Relaxed surfaces of SnO (P31c)

Miller indices refer to the conventional cell with roughly a = 7.4 Å, c = 6.1 Å. A slab's termination, or an adsorbate's site, needn't be the most stable one. Unless it was free, the lattice is the bulk crystal's, which may come from another functional.

A (10-10) slab (16 O and 16 Sn atoms), relaxed in r2SCAN+rVV10:
32
Lattice="6.0603 0 0 0 7.3336 0 0 0 25.7063" pbc="T T F"
Sn 3.083 3.91 7.253
O 1.861 5.621 7.567
Sn 3.331 7.181 7.648
O 4.508 5.439 7.887
Sn 0.148 1.892 8.567
O 2.164 2.662 8.869
Sn 0.279 5.379 8.934
O 0.413 0.074 9.623
O 3.422 0.072 9.749
O 5.075 2.641 10.213
Sn 3.092 1.984 10.632
Sn 3.029 5.613 10.813
O 5.011 5.598 11.585
Sn 6.058 0.109 11.754
Sn 0.042 3.75 11.777
O 1.933 6.723 12.249
O 4.963 3.056 13.458
Sn 3.072 0.083 13.929
Sn 3.027 3.776 13.952
O 1.98 1.931 14.121
Sn 6.059 1.946 14.893
Sn 0.062 5.65 15.075
O 2.045 6.308 15.493
O 0.392 3.739 15.957
O 3.443 3.741 16.083
Sn 3.309 1.712 16.772
O 5.194 6.328 16.838
Sn 3.178 5.559 17.139
O 1.478 1.772 17.819
O 4.892 1.954 18.139
Sn 0.301 3.514 18.058
Sn 0.053 0.243 18.454

A (11-21) slab (32 O and 32 Sn atoms), relaxed in r2SCAN+rVV10 with the first 24 atoms held:
64
Lattice="9.5136 0 0 1.0339 9.4573 0 0 0 26.9094" pbc="T T F"
O 9.835 6.276 11.303
Sn 8.091 1.54 11.846
Sn 1.924 3.116 11.849
O 4.008 2.728 11.926
Sn 3.834 6.281 11.865
Sn 7.194 7.876 11.88
O 10.243 9.185 12.091
O 6.273 0.503 12.258
O 5.377 7.364 12.872
Sn 4.731 1.398 13.434
Sn 6.681 4.565 13.449
Sn 9.993 6.145 13.414
Sn 2.41 9.301 13.418
O 1.217 1.957 13.495
O 8.313 7.454 13.66
O 8.765 4.451 13.827
O 5.974 2.814 14.44
Sn 9.487 2.82 15.003
Sn 3.334 4.414 15.017
Sn 5.264 7.536 14.983
Sn 8.611 9.112 14.987
O 1.182 8.724 15.064
O 6.383 5.723 15.229
O 3.447 6.499 15.396
Sn 6.971 4.337 6.901
O 5.227 5.426 7.431
Sn 4.055 2.078 7.483
O 6.157 2.538 7.673
Sn 6.762 0.6 8.333
Sn 3.343 5.346 8.419
O 7.628 5.368 8.677
Sn 0.583 1.819 8.784
Sn 6.154 6.799 8.816
O 4.651 0.782 9.001
O 3.71 3.411 9.036
O 0.531 3.77 9.23
O 8.123 1.375 9.75
O 4.842 5.58 10.134
Sn 0.999 8.005 10.286
Sn 5.356 3.38 10.396
Sn 8.658 4.646 10.405
O 1.763 1.417 10.524
O 3.105 7.818 10.571
Sn 3.41 0.112 10.689
O 1.491 3.931 16.056
Sn 2.834 1.119 16.527
Sn 8.09 5.848 16.511
Sn 6.145 2.667 16.566
O 4.516 3.98 16.693
Sn 2.036 7.508 16.69
O 7.97 7.96 16.672
O 3.447 8.794 17.32
O 4.831 1.109 17.402
Sn 8.778 1.156 17.904
Sn 1.374 4.067 18.183
O 6.897 5.389 18.188
O 2.49 2.286 18.324
Sn 4.766 5.294 18.304
Sn 6.84 8.728 18.326
O 8.977 3.097 18.61
O 7.169 0.655 18.956
O 5.425 3.485 19.231
Sn 4.198 1.8 19.475
Sn 7.454 4.083 19.772

A (10-11) slab (24 O and 24 Sn atoms), relaxed in r2SCAN+rVV10 with the first 18 atoms held:
48
Lattice="7.3336 0 0 3.6668 8.7786 0 0 0 26.9538" pbc="T T F"
O 4.387 4.134 11.045
Sn 1.808 0.787 11.524
Sn 5.511 0.768 11.542
O 8.442 7.595 11.93
O 1.837 2.744 12.371
O 7.334 0.33 12.582
O 5.504 6.692 12.792
Sn 7.348 3.628 13.002
Sn 3.667 3.652 12.997
O 4.776 1.841 13.232
Sn 3.682 7.281 13.704
Sn 7.334 7.275 13.728
O 8.054 5.302 14.118
O 7.334 2.422 14.775
Sn 1.808 1.343 15.182
Sn 5.511 1.362 15.164
O 4.387 8.317 15.429
Sn 9.142 4.97 15.909
Sn 5.484 5.308 6.937
Sn 9.063 5.22 7.313
O 3.696 5.034 7.975
O 5.615 7.179 8.043
O 5.938 3.75 8.274
O 1.645 3.566 8.498
Sn 3.733 8.109 8.585
O 8.507 6.435 8.984
Sn 7.21 8.061 9.029
Sn 3.923 3.17 9.079
O 0.8 0.993 9.688
Sn 7.39 3.092 9.651
O 3.71 6.946 10.381
Sn 5.506 5.898 10.848
Sn 9.261 5.907 10.901
Sn 5.469 4.987 15.856
O 4.786 3.037 16.248
O 7.303 4.528 16.764
O 1.852 2.208 17.153
O 9.271 6.763 17.262
Sn 7.377 7.952 17.351
Sn 3.906 7.78 17.48
O 4.887 5.873 17.686
Sn 7.343 2.815 18.039
Sn 3.748 2.667 18.106
O 4.47 0.81 18.17
O 7.26 6.983 19.22
O 7.725 4.369 19.416
Sn 9.063 5.957 19.463
Sn 5.827 5.517 19.621

A (11-22) slab (40 O and 40 Sn atoms), relaxed in r2SCAN+rVV10 with the first 28 atoms held:
80
Lattice="9.5136 0 0 0 12.7022 0 0 0 26.0656" pbc="T T F"
O 7.888 0 11.104
O 3.131 6.351 11.104
O 5.511 8.244 11.1
O 0.755 10.809 11.1
O 4.95 0.645 11.564
O 0.193 5.706 11.564
O 9.407 2.538 11.812
O 4.651 3.813 11.812
Sn 1.411 1.061 11.941
Sn 6.168 5.29 11.941
Sn 1.439 7.386 11.918
Sn 6.196 11.667 11.918
Sn 4.783 2.117 13.103
Sn 0.026 4.234 13.103
Sn 4.786 8.447 13.083
Sn 0.029 10.606 13.083
O 0.304 0 13.44
O 2.685 1.893 13.436
O 7.442 4.458 13.436
O 5.061 6.351 13.44
O 2.123 6.996 13.9
O 6.88 12.058 13.9
O 6.581 8.889 14.147
O 1.824 10.165 14.147
Sn 8.126 1.035 14.254
Sn 3.369 5.316 14.254
Sn 8.098 7.412 14.277
Sn 3.342 11.641 14.277
Sn 7.144 1.371 7.379
Sn 2.387 4.98 7.379
Sn 1.055 1.658 8.267
O 5.913 2.716 8.273
O 1.156 3.635 8.273
Sn 5.812 4.694 8.267
Sn 0.844 8.346 8.293
Sn 5.601 10.708 8.293
O 6.059 0.042 8.572
O 1.302 6.309 8.572
O 8.584 1.746 8.921
O 3.827 4.605 8.921
Sn 4.294 0.842 9.539
Sn 9.05 5.509 9.539
O 8.729 7.629 9.469
O 3.972 11.425 9.469
Sn 4.168 7.444 9.607
O 2.514 8.797 9.589
O 7.271 10.256 9.589
Sn 8.925 11.61 9.607
Sn 7.635 2.1 10.775
Sn 2.878 4.251 10.775
Sn 7.623 8.68 10.955
Sn 2.866 10.373 10.955
Sn 1.983 2.13 15.458
Sn 6.74 4.221 15.458
Sn 1.823 8.46 15.475
Sn 6.58 10.593 15.475
O 2.208 0.057 15.607
O 6.965 6.294 15.607
O 9.191 8.268 15.838
O 4.434 10.786 15.838
O 8.918 0.747 16.251
O 4.161 5.604 16.251
Sn 5.482 1.048 16.649
Sn 0.725 5.304 16.649
Sn 5.4 7.314 16.594
Sn 0.643 11.739 16.594
O 3.657 2.231 16.945
O 8.414 4.12 16.945
O 6.615 2.102 17.914
Sn 8.613 2.099 17.943
O 1.858 4.249 17.914
Sn 3.856 4.252 17.943
Sn 8.533 8.308 17.905
Sn 3.776 10.745 17.905
O 9.367 6.427 18.213
O 6.757 6.997 18.178
O 2 12.057 18.178
O 4.611 12.626 18.213
Sn 2.974 1.072 18.86
Sn 7.731 5.279 18.86
